Relaxed structures from a DFT study of a regular As-As bond near the interface of Al2O3 on As-terminated GaAs(001)

They can include metastable forms and reference structures, such as a clean host or a free molecule. Learned potentials proposed many of the starting structures, and made any amorphous part.

A reaction's end (Al56As56Ga48H6O78), relaxed in HSE06:
244
Lattice="11.3358 0 0 0 11.3358 0 -0.0883 -0.3394 31.3893" pbc="T T T"
As 9.625 3.474 0.029
As 3.629 3.522 0.26
As 1.108 6.511 0.253
As 7.557 7.339 0.295
As 0.866 0.402 0.376
H 0.046 5.459 0.521
As 10.336 10.037 0.548
As 4.864 10.162 0.737
As 6.564 0.587 0.913
Ga 8.589 5.299 1.379
Ga 11.171 2.539 1.612
Ga 5.388 2.689 1.743
Ga 2.714 5.281 1.68
Ga 0.044 8.073 1.791
Ga 5.907 8.184 1.869
Ga 2.76 11.027 1.88
Ga 8.583 10.949 2.073
As 7.085 3.985 2.988
As 4.245 6.747 3.038
As 1.328 3.861 3.145
As 9.848 6.689 3.109
As 1.446 9.489 3.238
As 4.135 1.175 3.272
As 9.95 1.174 3.283
As 7.151 9.547 3.444
Ga 5.661 5.336 4.489
Ga 8.421 2.585 4.567
Ga 11.281 5.306 4.553
Ga 2.88 8.081 4.611
Ga 0.012 10.981 4.624
Ga 2.723 2.552 4.678
Ga 8.559 8.053 4.711
Ga 5.614 11.049 4.655
As 7.063 1.13 6.02
As 9.866 3.936 6.025
As 4.239 3.961 5.991
As 1.407 6.692 5.995
As 7.038 6.691 6.04
As 4.226 9.571 6.031
As 9.948 9.558 6.05
As 1.384 1.063 6.074
Ga 5.635 2.535 7.429
Ga 11.279 2.491 7.445
Ga 0.033 8.137 7.437
Ga 5.657 8.165 7.443
Ga 8.491 11.004 7.424
Ga 2.823 5.329 7.455
Ga 8.466 5.315 7.476
Ga 2.819 10.985 7.476
As 9.914 6.749 8.847
As 4.249 1.096 8.854
As 9.888 1.073 8.877
As 1.391 3.897 8.855
As 7.051 3.906 8.886
As 4.233 6.764 8.87
As 1.409 9.551 8.878
As 7.08 9.585 8.853
Ga 2.82 2.492 10.284
Ga 8.47 2.491 10.3
Ga -0.029 5.319 10.273
Ga 5.658 5.358 10.286
Ga 2.822 8.16 10.315
Ga 8.504 8.162 10.272
Ga -0.027 10.959 10.278
Ga 5.679 11.029 10.276
As 1.403 1.039 11.667
As 7.099 1.07 11.744
As 4.242 3.945 11.685
As 9.852 3.951 11.703
As 1.395 6.712 11.707
As 7.106 6.745 11.712
As 4.25 9.618 11.68
As 9.883 9.566 11.725
Ga 11.263 2.453 13.004
Ga 5.702 2.574 13.091
Ga 2.816 5.314 13.149
Ga 11.273 8.091 13.108
Ga 5.709 8.23 13.055
Ga 2.844 11.014 13.136
Ga 8.463 5.338 13.235
Ga 8.506 10.982 13.209
As 1.368 3.778 14.426
As 9.964 1.098 14.542
As 4.277 1.196 14.473
As 4.327 6.809 14.467
As 1.391 9.502 14.461
As 7.05 9.546 14.612
As 7.055 3.893 14.675
As 9.915 6.741 14.669
Ga 11.241 5.049 15.903
Ga 2.879 8.18 15.874
Ga 0.119 10.989 15.911
Ga 5.691 11.154 15.899
Ga 2.814 2.504 15.97
Ga 5.512 5.316 16.011
Ga 8.55 2.441 16.087
Ga 8.545 8.236 16.132
As 1.964 6.07 16.968
As 3.725 10.223 17.136
As 9.556 10.182 17.151
As 1.887 0.623 17.384
As 3.714 4.356 17.413
As 10.147 3.602 17.506
As 7.06 6.687 17.51
As 7.046 1.046 17.551
H 5.949 2.135 17.706
H 0.826 8.9 18.228
H 1.547 9.146 18.246
H 1.523 6.348 18.387
Al 8.704 5.204 18.598
Al 9.991 9.846 19.431
Al 4.229 10.265 19.501
O 9.725 6.106 19.714
Al 6.375 7.389 19.728
O 10.83 8.336 19.99
O 5.041 8.723 20.005
O 5.303 0.289 20.1
O 8.366 10.126 20.131
O 8.185 4.323 20.152
O 2.573 10.319 20.193
Al 7.248 0.129 20.308
O 2.716 1.984 20.28
O 2.211 7.471 20.25
Al 1.159 9.071 20.348
Al 1.473 0.563 20.432
O 5.469 3.243 20.434
O 0.048 10.654 20.394
O 5.107 6.254 20.458
O 8.246 1.594 20.576
Al 4.431 1.791 20.587
O 0.252 1.956 20.621
O 0.348 4.626 20.641
Al 3.921 7.549 20.706
Al 7.239 3.063 20.82
O 2.833 4.672 20.827
Al 1.541 5.897 20.821
O 7.717 7.74 20.807
Al 9.878 4.754 20.937
Al 9.559 7.414 20.941
Al 1.523 3.259 20.958
Al 4.583 4.693 21.146
Al 9.977 1.656 21.295
Al 7.848 9.236 21.872
O 9.684 3.263 22.073
O 1.044 9.051 22.14
O 7.19 10.919 22.132
O 9.72 6.047 22.19
O 9.575 8.9 22.171
O 1.768 0.619 22.296
O 4.394 1.693 22.355
O 3.753 7.723 22.439
Al 10.916 10.107 22.382
O 10.139 0.393 22.498
O 1.318 6.367 22.531
O 7.002 2.905 22.596
O 1.468 3.441 22.903
O 4.843 4.521 22.861
Al 3.398 0.387 23.031
Al 2.057 7.926 23.002
O 4.13 10.238 22.974
O 6.666 8.523 23.178
Al 4.926 8.804 23.279
Al 5.441 2.608 23.448
Al 8.559 3.058 23.421
Al 1.34 1.795 23.58
Al 1.302 5.056 23.719
Al 7.509 0.224 23.758
Al 9.526 5.925 23.916
O 8.637 1.543 24.229
O 11.194 10.317 24.186
O 6.012 0.938 24.372
O 8.479 4.502 24.373
Al 10.044 0.4 24.531
O 2.737 1.132 24.503
O 8.743 7.385 24.468
O -0.038 1.788 24.618
Al 4.596 5.051 24.596
O 2.757 5.588 24.597
O 8.651 10.416 24.568
O 11.09 5.359 24.662
O 2.05 8.482 24.662
Al 6.732 7.664 24.826
O 4.918 8.236 24.946
O 4.955 3.319 24.954
O 6.278 5.933 25.024
Al 9.112 8.886 25.337
Al 0.772 9.513 25.395
Al 7.489 4.89 25.839
Al 3.472 9.005 25.803
Al 5.604 0.366 26.002
O 4.244 10.595 25.956
Al 2.853 0.539 26.186
O 7.569 8.52 26.265
O 10.724 8.746 26.29
Al -0.022 1.973 26.397
Al 2.732 6.026 26.381
O 1.912 10.336 26.386
O 10.302 0.507 26.509
O 4.15 5.036 26.486
Al 10.819 5.111 26.499
O 8.984 5.606 26.605
Al 4.731 3.384 26.729
O 4.454 1.514 26.837
O 1.703 1.858 26.823
O 6.979 0.058 26.932
O 10.618 3.455 26.975
O 6.551 3.833 26.965
O 1.138 5.605 26.962
O 3.159 7.68 26.961
Al 7.714 8.4 27.988
Al 11.114 8.681 28.106
Al 10.328 0.307 28.278
O 3.77 3.153 28.417
Al 8.827 5.646 28.382
O 7.422 6.735 28.485
Al 6.939 0.13 28.644
Al 1.72 2.35 28.565
O 10.549 5.506 28.642
O 9.406 8.6 28.618
Al 4.447 1.397 28.742
O 11.206 1.762 28.728
Al 6.805 3.572 28.736
O 1.038 7.617 28.679
O 0.195 10.335 28.663
Al 2.958 7.707 28.754
O 8.471 4.023 28.883
Al 1.048 5.735 28.894
O 5.14 -0.24 28.998
O 6.235 1.928 28.989
O 8.801 0.007 29.113
O 2.663 0.889 29.068
Al 10.552 3.531 29.058
O 1.069 3.89 29.137
O 2.911 5.898 29.067
O 7.108 9.532 29.217
O 4.838 7.791 29.29
O 5.663 4.865 29.403
O 2.94 9.426 29.375
Al 3.905 4.49 29.625
Al 1.75 10.744 29.554
Al 6.108 6.576 29.738
Al 4.753 9.546 29.737
Al 8.795 9.722 29.958
H 6.853 0.417 30.847

A reaction's end (Al56As56Ga48H6O78), relaxed in HSE06:
244
Lattice="11.3358 0 0 0 11.3358 0 -0.0883 -0.3394 31.3893" pbc="T T T"
As 9.627 3.471 0.027
As 3.631 3.516 0.257
As 1.109 6.509 0.252
As 7.559 7.331 0.298
As 0.869 0.398 0.377
H 0.046 5.456 0.514
As 10.338 10.033 0.545
As 4.864 10.157 0.74
As 6.564 0.582 0.915
Ga 8.586 5.29 1.382
Ga 11.17 2.531 1.612
Ga 5.386 2.682 1.748
Ga 2.712 5.273 1.679
Ga 0.043 8.066 1.795
Ga 5.907 8.174 1.869
Ga 2.76 11.019 1.884
Ga 8.584 10.941 2.072
As 7.084 3.975 2.993
As 4.245 6.736 3.037
As 1.327 3.852 3.144
As 9.848 6.679 3.113
As 1.445 9.481 3.243
As 4.134 1.165 3.278
As 9.948 1.165 3.283
As 7.152 9.537 3.442
Ga 5.657 5.325 4.493
Ga 8.419 2.571 4.572
Ga 11.281 5.294 4.555
Ga 2.88 8.066 4.612
Ga 0.008 10.973 4.628
Ga 2.717 2.542 4.682
Ga 8.557 8.043 4.715
Ga 5.617 11.034 4.658
As 7.065 1.113 6.025
As 4.235 3.949 5.997
As 9.866 3.921 6.027
As 1.409 6.677 5.999
As 7.036 6.679 6.044
As 4.233 9.549 6.032
As 1.376 1.056 6.08
As 9.946 9.547 6.054
Ga 5.63 2.517 7.429
Ga 0.033 8.123 7.436
Ga 8.491 10.988 7.437
Ga 11.27 2.481 7.462
Ga 2.821 5.312 7.467
Ga 8.464 5.3 7.475
Ga 5.657 8.145 7.46
Ga 2.821 10.968 7.46
As 4.242 1.07 8.845
As 9.914 6.733 8.841
As 9.882 1.058 8.898
As 1.387 3.884 8.875
As 7.049 3.886 8.88
As 4.232 6.74 8.89
As 1.42 9.538 8.867
As 7.081 9.568 8.87
Ga 2.812 2.451 10.284
Ga 8.446 2.475 10.316
Ga 5.657 5.316 10.298
Ga 11.3 5.318 10.287
Ga 8.517 8.139 10.28
Ga 2.82 8.152 10.321
Ga -0.003 10.945 10.274
Ga 5.664 11.01 10.281
As 1.414 1.007 11.697
As 4.24 3.877 11.688
As 9.848 3.933 11.703
As 1.385 6.727 11.719
As 7.109 6.716 11.704
As 9.926 9.543 11.711
As 4.241 9.605 11.701
As 7.055 1.06 11.759
Ga 11.26 2.437 13.005
Ga 5.71 8.198 13.046
Ga 2.809 5.277 13.09
Ga 8.529 10.971 13.132
Ga 5.635 2.506 13.178
Ga 8.459 5.314 13.235
Ga -0.027 8.124 13.173
Ga 2.849 10.984 13.195
As 1.359 3.795 14.399
As 4.329 6.715 14.402
As 9.919 1.087 14.505
As 7.145 9.506 14.524
As 4.232 1.119 14.637
As 1.419 9.522 14.595
As 7.037 3.872 14.68
As 9.918 6.721 14.665
Ga 2.891 8.001 15.849
Ga 11.218 5.03 15.898
Ga 5.85 11.056 15.876
Ga 2.704 2.554 16.033
Ga 5.504 5.294 16.017
Ga 0.039 11.057 15.956
Ga 8.535 2.437 16.074
Ga 8.551 8.198 16.123
H 3.223 10.624 16.831
As 1.937 6.009 17.001
As 4.289 9.61 17.145
As 9.525 10.14 17.16
As 3.723 4.346 17.445
As 1.24 1.181 17.535
As 10.083 3.63 17.503
As 7.02 6.712 17.521
As 7.079 1.014 17.561
H 2.377 0.188 17.65
H 5.941 2.066 17.688
H 1.527 6.391 18.403
Al 8.672 5.239 18.597
Al 10.03 9.847 19.424
Al 4.27 10.206 19.511
O 9.723 6.127 19.702
Al 6.396 7.385 19.768
O 10.908 8.342 19.961
O 2.55 10.34 20.04
O 5.287 0.277 20.072
O 5.084 8.716 20.147
O 8.404 10.135 20.135
O 8.17 4.351 20.157
Al 7.27 0.132 20.28
O 2.711 2.002 20.269
O 2.243 7.497 20.259
Al 1.434 0.615 20.402
O 5.467 3.231 20.428
Al 1.196 9.093 20.383
O 0.05 10.668 20.427
O 5.13 6.232 20.475
O 8.246 1.611 20.575
Al 4.426 1.779 20.575
O 0.347 4.652 20.635
O 0.238 1.997 20.684
Al 7.238 3.076 20.823
O 2.831 4.696 20.826
Al 1.539 5.925 20.814
Al 3.946 7.517 20.755
O 7.754 7.748 20.815
Al 9.872 4.773 20.928
Al 9.597 7.433 20.931
Al 1.521 3.288 20.963
Al 4.582 4.676 21.142
Al 9.96 1.68 21.318
Al 7.877 9.25 21.866
O 9.662 3.291 22.078
O 9.615 8.915 22.149
O 7.199 10.929 22.116
O 9.739 6.067 22.183
O 1.089 9.081 22.159
O 1.771 0.617 22.272
O 4.393 1.686 22.344
Al 10.943 10.138 22.379
O 10.132 0.409 22.51
O 1.313 6.384 22.529
O 3.765 7.688 22.483
O 6.994 2.915 22.597
O 1.477 3.454 22.902
O 4.832 4.506 22.859
O 4.111 10.226 22.918
Al 3.394 0.383 23.018
Al 2.071 7.926 23.025
O 6.681 8.539 23.175
Al 4.939 8.815 23.268
Al 5.431 2.612 23.441
Al 8.545 3.076 23.428
Al 1.336 1.798 23.558
Al 7.512 0.234 23.746
Al 1.301 5.068 23.715
Al 9.531 5.94 23.907
O 8.631 1.558 24.231
O 11.207 10.337 24.186
O 6.008 0.935 24.36
O 8.476 4.524 24.372
Al 10.044 0.415 24.526
O 2.73 1.129 24.488
O 8.75 7.399 24.462
O -0.036 1.803 24.607
Al 4.594 5.053 24.592
O 2.756 5.603 24.593
O 8.656 10.425 24.559
O 11.091 5.37 24.66
O 2.053 8.492 24.678
Al 6.736 7.679 24.822
O 4.931 8.264 24.943
O 4.958 3.32 24.953
O 6.274 5.946 25.019
Al 9.115 8.898 25.336
Al 0.775 9.532 25.402
Al 7.487 4.908 25.839
Al 3.48 9.012 25.806
O 4.241 10.608 25.935
Al 5.605 0.372 25.993
Al 2.853 0.551 26.178
O 7.575 8.527 26.264
O 10.726 8.761 26.289
Al -0.017 1.987 26.386
Al 2.733 6.035 26.379
O 1.914 10.351 26.396
O 10.307 0.521 26.501
O 4.147 5.039 26.479
Al 10.819 5.122 26.498
O 8.984 5.619 26.607
Al 4.733 3.389 26.727
O 4.455 1.519 26.833
O 1.707 1.873 26.814
O 6.977 0.062 26.926
O 10.619 3.465 26.969
O 6.551 3.846 26.962
O 1.139 5.616 26.959
O 3.17 7.686 26.962
Al 7.717 8.405 27.989
Al 11.117 8.688 28.105
Al 10.332 0.318 28.27
O 3.771 3.158 28.414
Al 8.829 5.653 28.383
O 7.423 6.741 28.485
Al 6.94 0.135 28.639
Al 1.722 2.357 28.559
O 10.551 5.513 28.641
O 9.41 8.604 28.617
Al 4.447 1.401 28.739
O 11.211 1.77 28.724
Al 6.807 3.578 28.733
O 1.042 7.624 28.676
O 0.195 10.343 28.66
Al 2.963 7.712 28.755
O 8.473 4.029 28.881
Al 1.051 5.742 28.893
O 5.141 -0.236 28.996
O 6.237 1.933 28.982
O 8.805 0.015 29.103
O 2.664 0.894 29.061
Al 10.555 3.537 29.058
O 1.071 3.897 29.133
O 2.914 5.903 29.067
O 7.114 9.54 29.215
O 4.841 7.797 29.292
O 5.663 4.869 29.401
O 2.941 9.432 29.374
Al 3.906 4.493 29.626
Al 1.751 10.75 29.55
Al 6.109 6.579 29.739
Al 4.753 9.552 29.739
Al 8.802 9.733 29.951
H 6.849 0.415 30.848
